Relaxed structures: PbHfO3/LaSc0.25Y0.75O3 on BaSnO3(001)

Each layer is strained to the substrate's lattice, and an alloy is one ordered cell. In a superlattice, the layers' middles were held while the interfaces relaxed.

A superlattice of the two layers (Hf13La11O72Pb13Sc3Y8), relaxed in r2SCAN:
120
Lattice="5.842 0 0 0 5.842 0 0.1139 -0.127 50.12" pbc="T T T"
Hf 2.903 2.898 0.053
Sc 0.063 5.792 0.069
O 4.204 1.343 0.51
O 4.554 4.22 0.527
La 5.779 2.659 2.049
La 3 5.616 2.039
O 0.65 0.233 2.108
O 2.322 3.139 2.078
O 4.082 1.126 3.616
O 4.742 4.033 3.65
Y 2.962 2.905 4.28
Y 5.842 5.828 4.296
O 1.168 1.765 4.908
O 1.81 4.69 4.9
O 3.663 2.596 6.421
La 2.843 0.219 6.484
La 0.12 3.159 6.493
O 5.169 5.53 6.501
O 1.723 4.662 8.042
O 1.161 1.664 8.051
Y 2.962 2.875 8.56
Sc 0.041 5.796 8.56
O 4.202 1.088 9.078
O 4.764 4.086 9.069
O 0.752 0.22 10.624
La 5.808 2.591 10.624
La 3.075 5.532 10.634
O 2.263 3.151 10.693
O 4.127 1.074 12.188
O 4.758 4 12.196
Y 2.983 2.852 12.84
Y 0.062 5.773 12.84
O 1.208 1.703 13.483
O 1.839 4.629 13.492
La 2.892 0.171 15.046
O 3.703 2.552 14.987
La 0.159 3.112 15.056
O 5.214 5.484 15.056
O 1.204 1.611 16.593
O 1.761 4.614 16.6
Y 3 2.82 17.115
Sc 0.073 5.755 17.112
O 4.234 1.036 17.619
O 4.793 4.044 17.64
O 0.775 0.167 19.161
La 5.833 2.561 19.222
O 2.296 3.097 19.241
La 3.098 5.461 19.165
O 4.139 1.049 20.684
O 4.715 3.991 20.793
Y 0.083 5.756 21.326
Y 2.971 2.75 21.376
O 0.988 1.865 21.79
O 1.822 4.573 21.932
La 0.171 3.088 23.517
Pb 2.974 5.641 23.534
O 3.609 2.945 23.6
O 5.497 5.526 23.605
O 1.372 1.593 25.232
O 1.69 4.41 25.222
Hf 0.102 -0.019 25.591
Hf 3.054 2.791 25.582
O 4.38 1.264 25.911
O 4.636 4.166 25.942
O 2.67 2.982 27.632
Pb 5.898 2.966 27.643
O 0.531 5.619 27.631
Pb 3.093 5.54 27.671
O 4.406 1.26 29.407
O 4.594 4.192 29.359
Hf 0.122 -0.069 29.677
Hf 3.041 2.774 29.681
O 1.479 1.462 29.967
O 1.695 4.387 29.988
Pb 0.173 2.904 31.728
O 3.431 2.904 31.719
Pb 2.977 5.637 31.716
O 5.59 5.624 31.717
O 1.437 1.47 33.459
O 1.712 4.391 33.459
Hf 3.035 2.794 33.763
Hf 0.114 5.715 33.763
O 4.358 1.197 34.067
O 4.633 4.118 34.067
O 2.645 2.818 35.808
Pb 5.896 2.756 35.808
O 0.504 5.739 35.808
Pb 3.095 5.677 35.808
O 4.358 1.197 37.548
O 4.633 4.118 37.548
Hf 3.035 2.794 37.852
Hf 0.114 5.715 37.852
O 1.437 1.47 38.156
O 1.712 4.391 38.156
Pb 2.975 -0.089 39.897
Pb 0.174 2.832 39.897
O 3.425 2.77 39.897
O 5.566 5.691 39.897
O 1.578 1.359 41.632
O 1.575 4.28 41.631
Hf 3.043 2.786 41.935
Hf 0.11 5.704 41.939
O 4.573 1.436 42.221
O 4.419 4.359 42.219
O 0.449 0.042 44.005
Pb 5.905 2.509 44.019
O 2.713 2.956 44.004
Pb 3.098 5.448 44.021
O 4.542 1.408 45.791
O 4.466 4.327 45.796
Hf 3.042 2.758 46.05
Hf 0.122 5.666 46.072
O 1.505 1.452 46.302
O 1.678 4.38 46.304
O 5.67 0.071 48.122
Pb 0.163 2.475 48.085
O 3.342 2.956 48.132
Pb 2.994 5.469 48.079
O 1.339 1.639 49.967
O 1.894 4.56 49.967
